Relaxed surfaces of IRb3SrO6 (R3)

Miller indices refer to the conventional cell with roughly a = 6.1 Å, c = 19.5 Å. A slab's termination, or an adsorbate's site, needn't be the most stable one. Unless it was free, the lattice is the bulk crystal's, which may come from another functional.

A (10-11) slab (2 I, 12 O, 6 Rb and 2 Sr atoms), relaxed in r2SCAN with the first 8 atoms held:
22
Lattice="6.1091 0 0 -3.0545 6.7491 0 0 0 24.7646" pbc="T T F"
O 0.995 1.227 10.63
Rb 3.055 3.085 10.714
O 2.725 5.935 11.514
Rb 0 6.161 11.708
Sr 0 1.178 13.057
O 3.594 1.915 13.172
Rb 3.055 4.6 13.957
O -1.15 6.648 14.149
O 0.502 0.571 8.09
Sr 2.933 0.07 8.393
Rb 0.012 3.203 8.796
O 1.797 5.355 9.004
O -1.622 5.393 9.566
O 4.578 1.068 9.798
I 3.015 6.606 9.774
O 4.55 0.029 14.681
O 1.518 2.392 14.81
I 3.069 1.257 14.907
O 4.174 2.604 15.608
Rb -0.02 4.609 15.951
O 2.706 0.588 16.596
Rb -0.052 0.948 16.854

A (0001) slab (2 I, 12 O, 6 Rb and 2 Sr atoms), relaxed in r2SCAN with the first 9 atoms held:
22
Lattice="6.1091 0 0 -3.0545 5.2906 0 0 0 28.3142" pbc="T T F"
O 0.995 2.33 12.078
O -1.534 3.264 12.078
O 0.539 4.987 12.078
Rb 3.055 1.764 13.85
Rb 0 3.527 14.465
O 2.725 0.246 16.391
O 4.533 2.237 16.391
O 1.905 2.807 16.391
Rb 0 0 16.559
Rb 0 0 8.167
O -0.324 1.989 9.889
O 1.494 4.015 9.889
O -1.17 4.577 9.889
Rb 3.055 1.764 10.089
I 0 3.527 10.965
Sr 0 0 11.511
I 3.055 1.764 17.511
Sr 0 3.527 17.916
O 4.061 0.562 18.58
O 1.511 1.493 18.58
O 3.592 3.236 18.58
Rb 0 0 20.133

A (01-12) slab (3 I, 18 O, 9 Rb and 3 Sr atoms), relaxed in r2SCAN with the first 11 atoms held:
33
Lattice="6.1091 0 0 0 7.4082 0 0 0 28.5996" pbc="T T F"
Rb 3.055 3.921 12.603
O 1.905 6.653 12.895
Sr 0 0.924 12.985
O 4.533 6.382 13.396
O 3.594 1.379 13.577
I 3.055 7.122 14.336
O 1.521 0.559 15.092
O 2.725 5.434 15.147
Rb 0 5.464 15.443
O 4.049 0.114 15.913
Rb 3.055 2.783 15.997
Rb 6.028 6.641 7.834
O 4.84 1.744 8.228
O 1.396 1.381 8.555
O 0.439 3.887 8.696
Sr 2.933 3.136 8.768
I 6.106 2.22 9.542
O 5.835 0.571 10.451
O 4.681 3.049 10.507
Rb 3.078 0.443 10.819
O 1.254 2.694 10.9
Rb 0.039 5.297 11.374
Rb 0.001 1.41 17.331
O 4.976 4.095 17.51
Sr 3.056 5.776 17.751
O 1.528 3.798 18.013
O 0.507 6.232 18.06
I 0.044 4.585 18.953
O 4.636 5.468 19.706
O 5.805 2.935 19.799
O 1.165 5.152 20.337
Rb 3.078 3.314 20.478
Rb 6.102 0.152 20.672

A (02-21) slab (4 I, 24 O, 12 Rb and 4 Sr atoms), relaxed in r2SCAN with the first 16 atoms held:
44
Lattice="6.1091 0 0 -3.0545 13.1481 0 0 0 27.0781" pbc="T T F"
O 1.479 11.259 11.646
Rb 0 8.676 11.774
I 0 12.284 12.262
O 1.521 0.193 12.671
Rb 3.055 2.594 12.731
Sr 3.055 6.009 13.193
O 4.049 0.068 13.597
O 0.539 6.643 13.585
O -0.329 10.992 13.619
O 4.959 4.406 13.702
Rb 3.055 11.125 13.885
O 1.479 4.33 14.267
Rb 0 1.748 14.396
I 0 5.355 14.884
O 4.575 6.412 15.292
Rb 0 8.813 15.352
Sr -0.012 6.512 8.3
O 3.679 7.257 8.262
O 1.95 5.093 8.381
Rb 3.067 2.648 9.047
O 4.569 4.897 9.046
I 3.102 6.013 9.568
Rb 3.136 9.461 9.934
O 1.594 7.115 10.021
O 4.158 6.952 10.843
O 3.609 0.458 10.943
O 2.725 4.756 10.935
O -1.165 11.402 11.007
Sr 2.981 12.941 11.035
Rb 0.031 4.843 11.383
O -2.582 12.822 15.925
Sr -0.017 12.281 15.999
O 1.092 6.297 16.09
O -0.355 4.038 16.188
O 1.881 10.655 16.305
Rb 3.011 4.421 16.598
O -1.571 10.513 16.765
Rb 3.004 8.173 17.233
I 3.12 11.652 17.408
O 1.643 12.786 17.831
Rb 0.033 1.874 18.064
O -1.734 12.685 18.353
O 2.809 10.5 18.828
Rb 0.056 10.939 19.343

A (3-1-24) slab (6 I, 36 O, 18 Rb and 6 Sr atoms), relaxed in r2SCAN with the first 27 atoms held:
66
Lattice="7.4082 0 0 -2.3704 15.3579 0 0 0 28.8541" pbc="T T F"
Rb 0.561 9.536 12.187
Rb 0.724 2.193 12.628
Sr -1.298 13.791 12.733
Rb -0.82 6.344 13.037
O 3.212 9.789 13.063
O 4.16 12.289 13.361
O 2.781 0.269 13.502
O 1.913 5.252 13.501
I 4.9 10.543 13.509
O 5.745 8.864 13.837
O -0.843 11.432 13.786
Rb 3.08 14.785 14.038
Rb 3.243 7.442 14.478
Sr 3.592 3.682 14.583
Rb 1.699 11.593 14.888
O -1.677 15.038 14.913
O 1.641 2.18 15.211
I 2.382 0.434 15.36
O 5.3 5.518 15.353
O 4.431 10.501 15.352
O 4.046 1.323 15.637
O 0.856 14.113 15.688
Rb 0.561 4.676 15.889
Rb -1.647 12.691 16.329
Sr -1.298 8.931 16.434
Rb 6.589 1.484 16.739
O 3.212 4.929 16.764
O 0.661 0.757 8.171
Rb 0.61 14.653 8.317
O 3.368 14.94 9.204
Sr 1.453 3.007 9.492
I -0.019 0.196 9.825
O 2.786 5.32 9.809
O -1.591 13.833 9.823
O 6.727 1.996 10.091
Rb 5.418 4.363 10.134
O 1.686 0.83 10.535
Rb 3.641 12.452 10.483
O 0.634 4.68 11.187
Rb 4.262 1.074 11.284
Sr 3.899 8.287 11.282
I 2.345 5.342 11.64
O 1.762 7.164 11.588
O 5.287 10.342 11.642
O 4.436 15.173 11.639
O 3.064 3.581 11.777
O 4.102 6.047 12.049
O 4.203 7.427 17.018
O 1.976 0.402 17.221
I 4.937 5.65 17.225
O 0.408 11.263 17.222
O 5.677 3.918 17.38
O -0.795 6.527 17.477
Rb 3.029 9.938 17.731
Sr 0.857 13.702 18.099
Rb 3.347 2.735 18.292
O 5.634 10.228 18.44
Rb 1.844 6.663 18.632
O 0.647 9.141 18.763
O 4.455 5.653 19.021
I -0.066 10.857 19.077
O -0.892 12.611 19.145
O 1.613 11.697 19.492
Rb 5.929 7.79 20.018
Rb 4.373 11.696 20.64
O -0.546 10.472 20.803

A (3-1-24) slab (9 I, 54 O, 27 Rb and 9 Sr atoms), relaxed in r2SCAN with the first 30 atoms held:
99
Lattice="7.4082 0 0 -2.3704 15.3579 0 0 0 34.4061" pbc="T T F"
Rb 1.699 11.593 14.888
O -1.677 15.038 14.913
O 1.641 2.18 15.211
I 2.382 0.434 15.36
O 5.3 5.518 15.353
O 4.431 10.501 15.352
O 4.046 1.323 15.637
O 0.856 14.113 15.688
Rb 0.561 4.676 15.889
Rb -1.647 12.691 16.329
Sr -1.298 8.931 16.434
Rb 6.589 1.484 16.739
O 3.212 4.929 16.764
O 4.16 7.429 17.062
O 1.913 0.392 17.203
I 4.9 5.683 17.21
O 0.411 10.767 17.203
O 5.745 4.004 17.538
O -0.843 6.572 17.487
Rb 3.08 9.925 17.739
Rb 3.243 2.581 18.18
Sr 1.221 14.18 18.285
Rb 1.699 6.733 18.589
O 5.731 10.178 18.615
O -0.729 12.677 18.913
O 5.3 0.658 19.054
O 4.431 5.641 19.053
I 0.011 10.932 19.061
O 1.676 11.82 19.338
O 0.856 9.253 19.389
O 0.694 0.798 8.303
Rb 0.557 14.619 8.356
O 3.328 14.964 9.187
Sr 1.443 2.958 9.624
I 7.314 0.199 9.899
O 2.778 5.319 9.852
O -1.656 13.837 9.873
Rb 5.398 4.38 10.123
O 6.659 1.992 10.166
Rb 3.559 12.446 10.502
O 1.554 0.776 10.757
O 0.587 4.688 11.2
Rb 4.191 1.072 11.317
Sr 3.945 8.235 11.487
O 5.169 10.414 11.601
I 2.318 5.303 11.669
O 1.769 7.132 11.679
O 4.292 15.133 11.675
O 2.963 3.509 11.767
Rb 0.439 9.598 11.993
O 4.08 5.92 12.163
Sr -1.227 13.946 12.616
Rb 0.438 2.231 12.822
Rb -0.762 6.29 13.127
O 3.088 9.836 13.085
O 4.147 12.317 13.306
O 2.792 0.284 13.524
O 1.856 5.155 13.507
I 4.828 10.58 13.482
O 5.527 8.784 13.637
O -0.867 11.323 13.759
Rb 3.094 14.733 14.112
Sr 3.59 3.674 14.579
Rb 3.078 7.398 14.63
Rb -1.801 15.164 19.589
Rb 5.701 7.856 20.104
Sr 6.181 4.083 20.207
Rb 4.163 11.929 20.389
O 3.222 0.078 20.511
O 4.213 2.547 20.811
O 0.316 6.119 20.82
I 4.94 0.797 20.925
O -0.482 10.872 20.882
O 3.341 14.424 21.147
O 6.625 1.633 21.214
Rb 3.003 5.044 21.359
Sr 1.229 9.233 22.046
Rb 0.527 13.073 21.958
O 5.596 5.392 22.212
Rb 1.868 1.829 22.38
O 0.605 4.232 22.583
I -0.044 6.014 22.702
O -0.726 7.809 22.716
O 2.729 11.628 22.726
O 4.554 0.733 22.793
O 1.665 6.774 23.049
Rb 5.437 10.265 23.191
Sr 3.286 13.973 23.567
Rb 5.829 3.105 23.772
O 0.594 10.578 23.996
Rb 4.292 6.988 24.192
O 2.999 9.451 24.174
O -0.482 5.805 24.498
I 2.327 11.178 24.587
O 1.539 12.939 24.729
O 4.039 11.96 24.972
Rb 0.879 8.09 25.499
Rb -0.616 11.976 26.189
O 1.907 10.733 26.314

A (21-34) slab (6 I, 36 O, 18 Rb and 6 Sr atoms), relaxed in r2SCAN with the first 28 atoms held:
66
Lattice="7.4082 0 0 -2.3704 15.3579 0 0 0 28.3279" pbc="T T F"
Rb 6.44 5.178 11.916
O 5.152 7.629 12.097
Sr -1.446 12.625 12.221
Rb 0.575 1.026 12.326
O 3.063 9.147 12.289
O 3.898 4.158 12.364
O 1.764 5.915 12.845
Rb 0.412 8.37 12.766
O 5.597 10.139 12.975
I 2.233 4.128 13.295
O 4.012 13.629 13.502
Rb 1.551 15.287 13.767
O 2.633 2.38 13.948
O 0.545 3.898 14.14
Sr 3.443 7.376 14.071
Rb 3.094 11.135 14.176
O -0.991 14.267 14.215
Rb 5.302 3.121 14.617
O 6.653 0.666 14.696
O 3.078 4.89 14.826
I 4.752 14.237 15.146
O 1.493 8.381 15.353
Rb -0.968 10.038 15.617
O 5.152 12.49 15.798
Sr 0.924 2.127 15.922
Rb 0.575 5.887 16.027
O 3.063 14.007 15.991
O 3.898 9.018 16.066
O -0.707 14.068 7.974
Rb 6.673 0.106 8.055
Rb -1.646 11.48 8.641
O 1.555 15.269 9.083
O 1.516 1.058 9.387
I -0.157 14.634 9.631
O 4.024 8.787 9.821
Rb 1.67 10.352 9.982
O 0.392 12.885 10.165
O -1.877 14.206 10.386
Rb 3.12 6.372 10.476
Sr 3.203 2.116 10.605
O -0.944 9.567 10.592
Rb 2.915 13.637 10.911
O 4.268 11.198 10.995
I 4.78 9.397 11.407
O 0.434 15.234 11.406
O 1.489 3.525 11.663
O 1.714 10.756 16.545
Rb 0.352 13.317 16.505
O -1.845 14.959 16.694
I 2.228 8.947 17.007
O 6.542 3.33 17.055
Rb 4.037 4.746 17.413
Sr 3.567 11.91 17.438
O 2.741 7.207 17.568
O 0.595 8.65 17.912
Rb 5.77 0.738 18.1
O 1.423 4.347 18.079
O 6.499 5.59 18.505
Rb 5.304 8.055 18.478
O 3.097 9.743 18.501
I -0.284 3.775 18.845
O 0.485 2.07 18.986
Sr 1.146 6.531 19.275
O 5.459 3.241 19.492
Rb 2.73 2.887 20.357
O 0.414 4.419 20.475

A (3-2-15) slab (9 I, 54 O, 27 Rb and 9 Sr atoms), relaxed in r2SCAN with the first 33 atoms held:
99
Lattice="7.4082 0 0 2.5189 15.9656 0 0 0 33.6544" pbc="T T F"
O 3.212 13.87 14.409
O 5.745 12.733 14.813
Rb 3.243 11.176 14.92
O 1.913 3.619 15.023
Rb 6.589 4.804 14.967
O 5.3 9.069 15.071
I 4.9 14.421 15.09
Rb 7.969 8.093 15.281
Sr 3.592 1.771 15.491
O 1.641 0.144 15.558
O 6.565 15.158 15.658
O 3.212 8.026 16.19
O 5.745 6.889 16.594
Rb 3.243 5.332 16.7
Rb 9.107 14.926 16.748
O 4.431 13.741 16.803
O 5.3 3.225 16.851
I 4.9 8.577 16.87
Rb 0.561 2.249 17.061
O 4.16 10.266 17.338
Sr 6.111 11.893 17.272
O 6.565 9.314 17.439
O 3.212 2.182 17.97
O 5.745 1.045 18.374
Rb 1.699 9.082 18.528
Rb 5.761 15.454 18.481
O 4.431 7.897 18.583
O 7.819 13.347 18.631
I 4.9 2.733 18.65
Rb 3.08 12.371 18.841
O 4.16 4.422 19.118
Sr 6.111 6.049 19.052
O 6.565 3.47 19.219
Rb 5.431 15.592 8.1
O 0.671 1.138 8.56
O 8.191 15.681 9.007
O 3.211 14.395 9.248
Rb 8.495 12.719 9.307
I 7.295 0.023 9.859
Rb 5.376 9.7 9.893
O 2.977 10.897 9.911
Sr 1.434 2.67 10.537
O 6.651 1.637 10.727
O 8.163 9.649 10.831
O 1.563 0.29 10.851
Rb 1.108 6.947 10.977
O 3.288 8.51 11.25
O 9.19 15.015 11.398
Rb 4.193 0.391 11.482
O 2.712 4.746 11.476
I 2.414 10.205 11.547
Rb 5.381 3.879 11.58
Sr 3.651 13.474 11.814
O 9.06 11.87 12.062
O 4.068 10.845 12.289
O 0.623 3.719 12.668
O 3.114 2.583 12.946
Rb 6.634 10.644 13.138
Rb 0.45 0.899 13.274
I 2.331 4.298 13.283
O 1.897 9.438 13.258
O 5.309 14.922 13.334
Rb 7.985 13.845 13.506
Sr 3.59 7.675 13.615
O 1.607 6.006 13.696
O 4.012 4.99 13.858
O 5.73 12.346 19.837
O 8.199 11.135 20.062
Rb 1.675 3.262 20.178
Rb 5.596 9.631 20.23
O 4.427 2.057 20.361
I 7.455 12.865 20.43
Rb 3.056 6.576 20.601
O 7.835 7.847 20.644
Sr 6.182 0.243 20.854
O 9.152 13.499 21.013
O 6.768 14.554 20.955
O 5.711 6.524 21.521
O 8.19 5.401 21.758
Rb 5.472 3.797 22.083
Rb 4.4 13.381 22.122
Sr 8.29 10.049 22.196
O 7.067 12.159 22.179
Rb 2.989 0.777 22.306
O 7.705 2.195 22.336
I 7.371 7.025 22.308
O 6.534 8.65 22.865
O 1.636 7.691 22.983
O 3.088 15.63 23.002
O 5.567 0.793 23.179
Rb 8.35 14.046 23.82
I 7.303 1.169 23.944
Sr 0.849 4.143 23.923
O 6.9 6.187 23.919
Rb 4.405 7.429 24.012
O 1.604 1.774 24.57
O 6.514 2.773 24.657
O 6.869 0.182 25.431
Rb 4.351 1.439 25.718

A (2-1-13) slab (4 I, 24 O, 12 Rb and 4 Sr atoms), relaxed in r2SCAN with the first 18 atoms held:
44
Lattice="7.4082 0 0 2.5189 10.277 0 0 0 27.8593" pbc="T T F"
O 8.101 4.203 11.998
Sr 3.592 8.198 12.394
O 3.226 3.153 12.593
I 2.382 4.864 12.573
O 1.641 6.608 12.741
Rb 0.724 1.638 12.968
O 4.046 5.688 13.005
O 5.3 9.866 13.481
Rb 7.969 8.941 13.857
Rb 6.589 5.648 14.118
O 1.913 4.491 14.378
O 3.212 9.032 14.764
Sr 3.592 2.751 15.159
I 4.9 9.693 15.338
O 5.745 7.983 15.359
O 1.641 1.16 15.507
Rb 3.243 6.468 15.733
O 4.046 0.241 15.771
Rb 5.483 9.727 8.23
O 0.649 0.929 8.322
O 8.241 9.885 9.146
O 3.284 8.702 9.604
I 7.365 0.118 9.865
Rb 8.52 7.182 9.941
Sr 1.426 2.91 9.967
O 6.702 1.859 10.403
O 1.669 0.637 10.674
O 2.772 5.009 10.708
Rb 5.428 4.202 10.988
Rb 4.253 0.767 11.441
O 9.305 9.751 11.595
O 5.305 4.902 16.381
Rb 7.914 3.574 16.607
Rb 6.726 0.189 16.901
O 4.486 9.319 17.167
O 3.122 3.677 17.381
O 5.547 2.549 17.547
Sr 5.751 7.171 17.65
I 4.828 4.198 18.131
Rb 3.336 1.14 18.516
O 4 5.907 18.497
O 6.503 4.946 18.696
O 4.327 3.52 19.762
Rb 1.849 4.792 19.806

A (2-1-13) slab (6 I, 36 O, 18 Rb and 6 Sr atoms), relaxed in r2SCAN with the first 18 atoms held:
66
Lattice="7.4082 0 0 2.5189 10.277 0 0 0 33.3905" pbc="T T F"
O 3.212 9.032 14.764
Sr 3.592 2.751 15.159
I 4.9 9.693 15.338
O 5.745 7.983 15.359
O 1.641 1.16 15.507
Rb 3.243 6.468 15.733
O 4.046 0.241 15.771
O 5.3 4.419 16.247
Rb 7.969 3.494 16.623
Rb 6.589 0.201 16.884
O 4.431 9.32 17.144
O 3.212 3.585 17.529
Sr 6.111 7.581 17.925
O 5.745 2.536 18.124
I 4.9 4.246 18.104
O 4.16 5.99 18.272
Rb 3.243 1.021 18.499
O 6.565 5.071 18.536
Rb 5.426 9.688 8.238
O 0.687 0.954 8.46
O 8.196 9.919 9.114
O 3.208 8.684 9.603
I 7.289 0.096 9.923
Rb 8.442 7.168 9.908
Sr 1.446 2.822 10.146
O 6.644 1.821 10.492
O 2.678 5.024 10.648
O 1.538 0.499 10.884
Rb 5.357 4.196 10.88
Rb 4.182 0.745 11.466
O 9.153 9.661 11.597
O 8.01 4.217 12.014
Sr 3.651 8.32 12.283
O 3.082 3.124 12.443
I 2.323 4.889 12.517
O 9.026 6.632 12.64
O 4.018 5.642 12.934
Rb 0.427 1.593 13.153
O 5.311 9.873 13.514
Rb 7.981 8.84 13.894
Rb 6.541 5.645 14.052
O 1.918 4.508 14.344
O 7.81 9.328 19.029
Rb 3.065 8.341 19.341
Rb 1.661 5.022 19.543
O 4.419 3.867 19.898
O 5.705 8.48 20.32
Sr 6.161 2.149 20.738
O 8.167 7.322 20.733
I 7.43 9.079 20.868
O 4.214 0.552 21.116
Rb 5.444 5.89 21.3
O 9.127 9.794 21.347
O 7.649 4.303 21.828
Rb 2.953 2.928 22.05
Rb 4.367 9.846 22.465
O 7.022 8.646 22.684
O 0.53 1.94 22.934
O 5.522 3.074 22.922
Sr 8.215 6.505 23.037
I 7.26 3.585 23.599
Rb 5.803 0.501 24.023
O 6.468 5.292 24.014
O 1.561 4.293 24.098
O 6.834 2.877 25.238
Rb 4.312 4.152 25.307

A (10-12) slab (7 I, 42 O, 21 Rb and 7 Sr atoms), relaxed in r2SCAN with the first 33 atoms held:
77
Lattice="6.1091 0 0 0 22.2245 0 0 0 29.0077" pbc="T T F"
O 4.959 7.487 12.466
O 3.594 2.656 12.603
O 4.575 10.045 12.567
Sr 0 1.912 12.66
Rb 3.055 5.45 12.75
I 0 8.95 12.861
O 1.479 7.759 12.967
Rb 3.055 12.317 13.043
O 2.725 15.275 13.167
Rb 0 15.54 13.304
O 0.995 10.49 13.388
O 1.905 0.919 14.016
O 1.521 3.476 14.117
Sr 3.055 17.568 14.211
O 0.539 18.312 14.153
Rb 0 21.106 14.301
I 3.055 2.382 14.411
O 4.533 1.19 14.518
Rb 0 5.749 14.594
O 5.78 8.707 14.718
O 4.049 3.921 14.939
Rb 3.055 8.971 14.854
O 4.959 16.575 15.567
O 3.594 11.744 15.704
O 4.575 19.132 15.668
Sr 0 11 15.762
Rb 3.055 14.538 15.852
I 0 18.037 15.962
O 1.479 16.846 16.068
Rb 3.055 21.405 16.144
O 2.725 2.138 16.269
Rb 0 2.403 16.405
O 0.995 19.577 16.49
O 0.454 0.004 7.95
Sr 2.94 22.087 8.519
Rb 3.06 18.487 9.44
O 4.798 20.705 9.435
O 3.399 15.683 9.452
O 4.74 1.105 9.69
I 0.03 22.029 9.75
O 1.438 20.713 9.86
Sr 5.892 15.523 10.022
Rb 3.107 3.088 10.073
O 1.343 1.159 10.161
O 1.652 14.144 10.937
O 0.554 9.237 11.057
Rb 6.096 11.945 11.069
O 1.583 16.767 11.145
I 2.976 15.456 11.284
Sr 2.987 8.747 11.444
O 4.398 14.178 11.358
O 4.245 16.867 11.626
Rb 6.075 18.98 11.583
O 5.889 21.85 11.624
Rb 3.102 21.914 11.953
O 1.929 10.023 17.043
O 0.408 5.052 17.081
O 1.508 12.598 17.179
Sr 3.019 4.643 17.381
Rb 0.075 7.988 17.455
I 3.062 11.508 17.532
O 4.558 10.287 17.627
Rb 6.085 14.95 17.799
O 5.719 17.736 17.759
O 4.144 12.996 17.928
Rb 2.978 18.134 17.997
O 4.864 3.516 18.633
O 4.681 6.123 18.726
O 1.464 3.594 19.013
I 0.048 4.903 18.979
Rb 3.123 1.649 19.093
O 1.374 6.269 19.15
Rb 3.099 8.429 19.321
O 2.665 11.229 19.321
Rb 6.039 11.662 19.518
O 5.9 4.812 20.792
Rb 3.067 5.005 20.984
